Relaxed structures: I4/mmm Bi2O2Te(103) on P4mm BaTiO3(210)

2 cells of Bi2O2Te(103) on 2 of BaTiO3(210), with [010] along [001]; the film is strained by +2.0% and +1.5% in the plane and −1.5% along its normal. The learned potential PET-MAD placed the film on the substrate, for up to three pairs of terminations. DFT then relaxed up to 6 Å on each side of the interface, with the rest of the substrate held and the rest of the film rigid, and the same atoms of each slab alone.

The interface (22 Ba, 32 Bi, 98 O, 16 Te and 22 Ti atoms), relaxed in r2SCAN+rVV10:
190
Lattice="4.0379 0 0 0 17.7819 0 0 0 56" pbc="T T F"
O 1.963 1.147 7.229
O 1.963 10.038 7.229
Ba 4.011 5.435 7.362
Ba 4.011 14.326 7.362
O 3.969 2.899 8.018
O 3.969 11.79 8.018
O 1.975 7.042 8.083
O 1.975 15.933 8.083
Ti 2.055 2.573 8.206
Ti 2.055 11.464 8.206
Ba 0.012 0.02 8.661
Ba 0.012 8.911 8.661
O 1.955 4.552 8.817
O 1.955 13.443 8.817
Ti 2.047 6.312 9.793
O 3.962 6.265 9.825
Ti 2.047 15.203 9.793
O 3.962 15.156 9.825
O 1.974 1.81 9.868
O 1.974 10.701 9.868
O 1.954 8.04 10.711
O 1.954 16.931 10.711
Ba 0.009 3.605 10.764
Ba 0.009 12.496 10.764
Ti 2.115 0.859 11.629
O 3.939 0.886 11.591
O 1.971 5.321 11.63
Ti 2.115 9.75 11.629
O 3.939 9.777 11.591
O 1.971 14.212 11.63
O 1.974 2.667 12.5
Ba 0.013 7.113 12.5
O 1.974 11.558 12.5
Ba 0.013 16.004 12.5
O 1.974 0 13.389
Ti 2.087 4.446 13.389
O 3.953 4.446 13.389
O 1.974 8.891 13.389
Ti 2.087 13.336 13.389
O 3.953 13.336 13.389
Ba 0.013 1.778 14.278
O 1.974 6.224 14.278
Ba 0.013 10.669 14.278
O 1.974 15.115 14.278
O 1.974 3.556 15.167
Ti 2.087 8.002 15.167
O 3.953 8.002 15.167
O 1.974 12.447 15.167
Ti 2.087 16.893 15.167
O 3.953 16.893 15.167
O 1.974 0.889 16.056
Ba 0.013 5.335 16.056
O 1.974 9.78 16.056
Ba 0.013 14.225 16.056
Ti 2.087 2.667 16.946
O 3.953 2.667 16.946
O 1.974 7.113 16.946
Ti 2.087 11.558 16.946
O 3.953 11.558 16.946
O 1.974 16.004 16.946
Ba 0.013 0 17.835
O 1.974 4.446 17.835
Ba 0.013 8.891 17.835
O 1.974 13.336 17.835
O 1.974 1.778 18.724
Ti 2.087 6.224 18.724
O 3.953 6.224 18.724
O 1.974 10.669 18.724
Ti 2.087 15.115 18.724
O 3.953 15.115 18.724
Ba 0.013 3.556 19.613
O 1.974 8.002 19.613
Ba 0.013 12.447 19.613
O 1.974 16.893 19.613
Ti 2.087 0.889 20.502
O 3.953 0.889 20.502
O 1.974 5.335 20.502
Ti 2.087 9.78 20.502
O 3.953 9.78 20.502
O 1.974 14.225 20.502
O 1.947 2.707 21.429
Ba 0.009 7.147 21.394
O 1.992 11.605 21.436
Ba 0.022 16.039 21.394
O 1.954 0.045 22.205
O 1.974 8.94 22.202
O 3.895 4.449 22.332
Ti 2.063 4.481 22.264
O 3.984 13.349 22.316
Ti 2.141 13.375 22.259
Ba 3.986 1.738 23.104
Ba 0.045 10.63 23.112
O 1.948 6.21 23.172
O 1.973 15.098 23.171
O 3.958 7.989 23.962
O 3.924 16.883 23.972
Ti 2.12 7.949 24.125
Ti 2.107 16.839 24.123
O 1.807 3.624 24.215
O 2.161 12.521 24.237
O 1.896 0.918 24.818
O 2.056 9.816 24.819
Ba 3.991 5.422 25.002
Ba 0.072 14.297 25.003
Ti 1.874 2.43 25.696
Ti 2.108 11.321 25.71
O 2.021 7.176 25.76
O 1.937 16.074 25.763
O 3.683 2.777 26.015
O 0.293 11.667 26.031
O 1.543 1.878 27.526
O 2.427 10.755 27.537
Bi 2.508 7.919 28.004
Bi 1.459 16.81 27.98
Te 0.704 5.585 28.385
Te 3.245 14.472 28.376
Bi 3.596 2.334 28.451
Bi 0.374 11.225 28.461
O 3.344 0.2 28.857
O 0.608 9.092 28.865
O 2.758 7.726 30.414
O 1.189 16.61 30.413
Bi 2.846 5.513 31.045
Bi 1.105 14.406 31.043
Te 1.154 2.586 31.157
Bi 0.7 8.593 31.202
Te 2.792 11.473 31.159
Bi 3.249 17.481 31.191
O 0.837 6.372 31.873
O 3.115 15.261 31.869
O 2.98 4.988 33.323
O 0.961 13.879 33.323
Bi 2.981 2.748 33.861
Bi 0.962 11.639 33.861
Te 2.979 8.755 34.025
Te 0.96 17.646 34.025
Bi 0.963 5.823 34.18
Bi 2.982 14.714 34.18
O 0.96 3.606 34.727
O 2.979 12.497 34.727
O 2.98 2.206 36.18
O 0.961 11.097 36.18
Bi 0.962 8.858 36.718
Bi 2.981 17.749 36.718
Te 2.979 5.974 36.882
Te 0.96 14.865 36.882
Bi 0.963 3.041 37.037
Bi 2.982 11.932 37.037
O 0.96 0.824 37.584
O 2.979 9.715 37.584
O 0.961 8.316 39.038
O 2.98 17.207 39.038
Bi 0.962 6.076 39.576
Bi 2.981 14.967 39.576
Te 2.979 3.192 39.739
Te 0.96 12.083 39.739
Bi 0.963 0.26 39.894
Bi 2.982 9.15 39.894
O 2.979 6.933 40.441
O 0.96 15.824 40.441
O 0.961 5.534 41.895
O 2.98 14.425 41.895
Bi 0.962 3.294 42.433
Bi 2.981 12.185 42.433
Te 2.979 0.41 42.597
Te 0.96 9.301 42.597
Bi 2.982 6.369 42.751
Bi 0.963 15.26 42.751
O 2.979 4.152 43.299
O 0.96 13.043 43.299
O 0.956 2.697 44.706
O 2.975 11.588 44.706
Bi 0.961 0.545 45.158
Bi 2.98 9.436 45.158
Te 0.969 6.49 45.467
Te 2.987 15.381 45.467
Bi 2.989 3.605 45.767
Bi 0.97 12.496 45.767
O 2.978 1.306 46.136
O 0.959 10.197 46.136
O 0.955 0.039 47.56
O 2.974 8.93 47.56
Bi 2.954 6.758 48.023
Bi 0.935 15.649 48.023
Te 0.963 3.648 48.205
Te 2.982 12.54 48.205
Bi 2.973 0.858 48.314
Bi 0.954 9.749 48.314
O 0.955 7.587 48.784
O 2.974 16.479 48.784

The strained slab of I4/mmm Bi2O2Te(103) alone (32 Bi, 32 O and 16 Te atoms), relaxed in r2SCAN+rVV10:
80
Lattice="4.0379 0 0 0 17.7819 0 0 0 34.56" pbc="T T F"
O 0.995 1.534 6.752
O 2.94 10.426 6.756
Bi 2.923 8.251 7.284
Bi 1.015 17.141 7.284
Te 0.903 5.553 7.376
Te 3.033 14.445 7.376
Bi 3.201 2.372 7.543
Bi 0.739 11.264 7.545
O 3.024 0.217 8.056
O 0.913 9.109 8.056
O 2.949 7.842 9.462
O 0.987 16.733 9.462
Bi 2.998 5.536 9.854
Bi 0.941 14.428 9.855
Te 0.849 2.671 10.11
Te 3.082 11.562 10.11
Bi 0.921 8.595 10.424
Bi 3.016 17.486 10.423
O 0.921 6.446 10.884
O 3.014 15.336 10.884
O 2.978 5 12.313
O 0.959 13.89 12.313
Bi 2.978 2.76 12.851
Bi 0.96 11.651 12.851
Te 2.977 8.767 13.015
Te 0.958 17.658 13.015
Bi 0.96 5.834 13.169
Bi 2.979 14.725 13.169
O 0.958 3.617 13.717
O 2.977 12.508 13.717
O 2.978 2.218 15.17
O 0.959 11.109 15.17
Bi 0.96 8.869 15.708
Bi 2.978 17.76 15.708
Te 2.977 5.985 15.872
Te 0.958 14.876 15.872
Bi 0.96 3.053 16.027
Bi 2.979 11.944 16.027
O 0.958 0.836 16.574
O 2.977 9.726 16.574
O 0.959 8.327 18.027
O 2.978 17.218 18.027
Bi 0.96 6.087 18.565
Bi 2.978 14.979 18.565
Te 2.977 3.203 18.729
Te 0.958 12.095 18.729
Bi 0.96 0.271 18.884
Bi 2.979 9.162 18.884
O 2.977 6.945 19.431
O 0.958 15.836 19.431
O 0.959 5.545 20.885
O 2.978 14.437 20.885
Bi 0.96 3.306 21.423
Bi 2.978 12.197 21.423
Te 2.977 0.422 21.586
Te 0.958 9.313 21.586
Bi 2.979 6.38 21.741
Bi 0.96 15.271 21.741
O 2.977 4.163 22.288
O 0.958 13.054 22.288
O 0.953 2.708 23.695
O 2.972 11.599 23.695
Bi 0.959 0.556 24.148
Bi 2.978 9.447 24.148
Te 0.966 6.501 24.456
Te 2.985 15.392 24.456
Bi 2.987 3.617 24.757
Bi 0.968 12.508 24.757
O 2.976 1.317 25.126
O 0.957 10.208 25.126
O 0.953 0.05 26.549
O 2.971 8.941 26.549
Bi 2.952 6.769 27.013
Bi 0.933 15.66 27.013
Te 0.96 3.66 27.194
Te 2.979 12.551 27.194
Bi 2.971 0.869 27.304
Bi 0.952 9.76 27.304
O 0.953 7.599 27.774
O 2.972 16.49 27.774

The interface (22 Ba, 32 Bi, 98 O, 16 Te and 22 Ti atoms), relaxed in r2SCAN+rVV10:
190
Lattice="4.0379 0 0 0 17.7819 0 0 0 56" pbc="T T F"
O 3.878 2.6 7.008
O 3.878 11.491 7.008
Ti 2.057 2.871 7.441
Ti 2.057 11.762 7.441
O 1.995 7.292 7.452
O 1.995 16.182 7.452
Ba 4.03 8.812 8.089
Ba 4.03 17.703 8.089
O 1.975 4.438 8.187
O 1.975 13.329 8.187
O 1.952 1.781 8.842
O 1.952 10.672 8.842
Ti 2.083 6.333 8.897
Ti 2.083 15.224 8.897
O 3.945 6.262 9.122
O 3.945 15.153 9.122
Ba 0.004 3.646 10.029
O 1.95 8.058 9.999
Ba 0.004 12.537 10.029
O 1.95 16.949 9.999
O 3.93 0.906 10.793
O 3.93 9.797 10.793
Ti 2.094 0.82 10.93
O 1.968 5.273 10.943
Ti 2.094 9.711 10.93
O 1.968 14.164 10.943
O 1.96 2.625 11.716
Ba 0.011 7.054 11.711
O 1.96 11.516 11.716
Ba 0.011 15.945 11.711
O 1.974 0 12.643
Ti 2.087 4.446 12.643
O 3.953 4.446 12.643
O 1.974 8.891 12.643
Ti 2.087 13.336 12.643
O 3.953 13.336 12.643
Ba 0.013 1.778 13.533
O 1.974 6.224 13.533
Ba 0.013 10.669 13.533
O 1.974 15.115 13.533
O 1.974 3.556 14.422
Ti 2.087 8.002 14.422
O 3.953 8.002 14.422
O 1.974 12.447 14.422
Ti 2.087 16.893 14.422
O 3.953 16.893 14.422
O 1.974 0.889 15.311
Ba 0.013 5.335 15.311
O 1.974 9.78 15.311
Ba 0.013 14.225 15.311
Ti 2.087 2.667 16.2
O 3.953 2.667 16.2
O 1.974 7.113 16.2
Ti 2.087 11.558 16.2
O 3.953 11.558 16.2
O 1.974 16.004 16.2
Ba 0.013 0 17.089
O 1.974 4.446 17.089
Ba 0.013 8.891 17.089
O 1.974 13.336 17.089
O 1.974 1.778 17.978
Ti 2.087 6.224 17.978
O 3.953 6.224 17.978
O 1.974 10.669 17.978
Ti 2.087 15.115 17.978
O 3.953 15.115 17.978
Ba 0.013 3.556 18.867
O 1.974 8.002 18.867
Ba 0.013 12.447 18.867
O 1.974 16.893 18.867
Ti 2.087 0.889 19.756
O 3.953 0.889 19.756
O 1.974 5.335 19.756
Ti 2.087 9.78 19.756
O 3.953 9.78 19.756
O 1.974 14.225 19.756
Ba 0.001 7.112 20.641
Ba 0.015 16.038 20.648
O 1.966 2.699 20.669
O 1.974 11.592 20.656
O 1.97 0.038 21.48
O 1.961 8.948 21.499
Ti 2.113 13.382 21.488
Ti 2.094 4.425 21.555
O 3.928 4.448 21.602
O 3.946 13.348 21.57
Ba 0.008 1.753 22.426
O 1.944 6.211 22.425
Ba 0.012 10.632 22.369
O 1.96 15.093 22.4
Ti 2.028 7.894 23.32
O 3.944 8.011 23.28
Ti 2.074 16.83 23.331
O 3.968 16.882 23.275
O 1.952 3.553 23.393
O 1.979 12.477 23.354
O 1.944 0.855 24.236
O 1.932 9.78 24.327
Ba 4.016 5.306 24.379
Ba 0.044 14.247 24.376
Ti 2.106 11.573 24.92
O 1.947 7.207 24.99
O 1.992 16.045 24.967
O 3.904 2.542 25.122
Ti 2.096 2.609 25.107
O 3.942 11.466 25.057
Ba 3.962 8.817 25.843
Ba 0.028 17.676 25.864
O 1.944 4.287 26.044
O 1.853 13.009 26.149
O 1.771 1.643 27.029
O 2.81 10.649 27.661
Bi 1.288 4.33 28.06
Bi 2.79 12.958 28.058
Te 2.936 6.767 28.539
Te 1.124 15.709 28.6
Bi 2.73 1.103 28.84
Bi 1.262 9.989 28.965
O 2.914 3.241 29.174
O 1.084 12.115 29.237
O 0.983 4.695 30.77
O 3.053 13.564 30.772
Bi 3.08 15.717 31.118
Bi 0.983 6.827 31.232
Te 1.024 1.014 31.278
Te 2.979 9.801 31.358
Bi 2.994 3.838 31.465
Bi 1.039 12.784 31.529
O 3.003 6.062 32.119
O 1.03 14.938 32.118
O 1.004 7.402 33.56
O 3.023 16.293 33.56
Bi 3.024 0.75 34.098
Bi 1.005 9.641 34.098
Te 1.003 3.634 34.261
Te 3.022 12.525 34.261
Bi 3.024 6.567 34.416
Bi 1.005 15.458 34.416
O 3.022 8.784 34.964
O 1.003 17.675 34.964
O 3.023 1.292 36.417
O 1.004 10.183 36.417
Bi 3.024 3.532 36.955
Bi 1.005 12.423 36.955
Te 1.003 6.416 37.119
Te 3.022 15.307 37.119
Bi 1.005 0.458 37.274
Bi 3.024 9.348 37.274
O 1.003 2.675 37.821
O 3.022 11.566 37.821
O 3.023 4.074 39.274
O 1.004 12.965 39.274
Bi 3.024 6.314 39.812
Bi 1.005 15.205 39.812
Te 3.022 0.307 39.976
Te 1.003 9.198 39.976
Bi 1.005 3.239 40.131
Bi 3.024 12.13 40.131
O 1.003 5.456 40.678
O 3.022 14.347 40.678
O 3.023 6.856 42.131
O 1.004 15.747 42.131
Bi 1.005 0.204 42.669
Bi 3.024 9.095 42.669
Te 3.022 3.088 42.833
Te 1.003 11.979 42.833
Bi 1.005 6.021 42.988
Bi 3.024 14.912 42.988
O 1.003 8.238 43.535
O 3.022 17.129 43.535
O 0.998 0.802 44.942
O 3.017 9.693 44.942
Bi 1.004 2.954 45.394
Bi 3.023 11.845 45.394
Te 3.03 5.9 45.703
Te 1.011 14.791 45.703
Bi 1.013 8.784 46.004
Bi 3.032 17.675 46.004
O 3.021 2.193 46.373
O 1.002 11.084 46.373
O 0.998 3.46 47.796
O 3.017 12.351 47.796
Bi 0.978 5.632 48.26
Bi 2.997 14.523 48.26
Te 3.024 8.741 48.441
Te 1.005 17.632 48.441
Bi 3.016 2.641 48.551
Bi 0.997 11.532 48.551
O 3.017 4.802 49.021
O 0.998 13.693 49.021
